Relaxed structures: SnS on PdS2

In the stack, the two sheets are strained by up to about 3% to share a cell.

The stack (Pd12S44Sn20), relaxed in r2SCAN+rVV10:
76
Lattice="11.9553 0 0 4.4465 14.7021 0 0 0 21.3944" pbc="T T F"
S 4.945 12.546 6.947
S 14.243 14.268 6.924
S 5.216 0.294 6.962
S 2.559 2.008 6.978
S 9.969 2.753 6.969
S 7.285 4.44 6.974
S 2.721 5.197 6.983
S 12.003 6.907 7.008
S 7.464 7.657 6.986
S 4.783 9.356 6.984
S 12.191 10.077 7.006
S 9.5 11.807 6.977
Pd 8.353 1.227 7.63
Pd 5.853 6.121 7.649
Pd 11.681 12.239 7.643
Pd 4.444 14.699 7.646
Pd 4.729 2.444 7.667
Pd 1.115 3.675 7.669
Pd 9.445 4.894 7.667
Pd 14.175 7.345 7.69
Pd 10.566 8.576 7.702
Pd 6.944 9.808 7.687
Pd 3.337 11.025 7.668
Pd 8.057 13.481 7.677
S 2.166 0.457 8.326
S 11.442 2.154 8.316
S 6.904 2.892 8.327
S 4.23 4.611 8.299
S 11.608 5.337 8.327
S 8.931 7.058 8.346
S 4.404 7.783 8.306
S 9.116 10.268 8.339
S 6.409 11.972 8.338
S 13.855 12.726 8.302
S 11.187 14.398 8.25
S 13.679 9.511 8.361
Sn 9.737 3.257 11.41
Sn 7.054 6.19 11.401
Sn 0.482 0.295 11.451
Sn 6.421 0.325 11.537
Sn 3.754 3.242 11.457
Sn 13.055 6.212 11.452
Sn 10.347 9.132 11.462
Sn 4.33 9.167 11.471
Sn 7.662 12.069 11.47
Sn 13.593 12.051 11.483
S 3.125 0.014 11.846
S 9.091 0.008 11.79
S 12.371 2.959 11.811
S 3.729 5.91 11.82
S 9.691 5.908 11.816
S 6.976 8.844 11.787
S 4.296 11.817 11.821
S 10.294 11.794 11.82
S 6.392 2.987 11.868
S 12.967 8.854 11.869
S 0.133 0.03 13.985
S 3.407 2.961 13.997
S 9.383 2.955 13.95
S 6.702 5.915 13.954
S 12.67 5.899 13.984
S 3.993 8.847 14.011
S 9.964 8.838 13.992
S 7.278 11.774 13.993
S 13.26 11.785 14.03
S 6.114 0.026 14.076
Sn 9.446 0.311 14.336
Sn 7.327 9.121 14.342
Sn 3.464 0.313 14.383
Sn 6.762 3.277 14.387
Sn 12.728 3.252 14.357
Sn 4.072 6.196 14.357
Sn 10.036 6.188 14.357
Sn 13.315 9.135 14.398
Sn 4.644 12.084 14.36
Sn 10.623 12.072 14.372
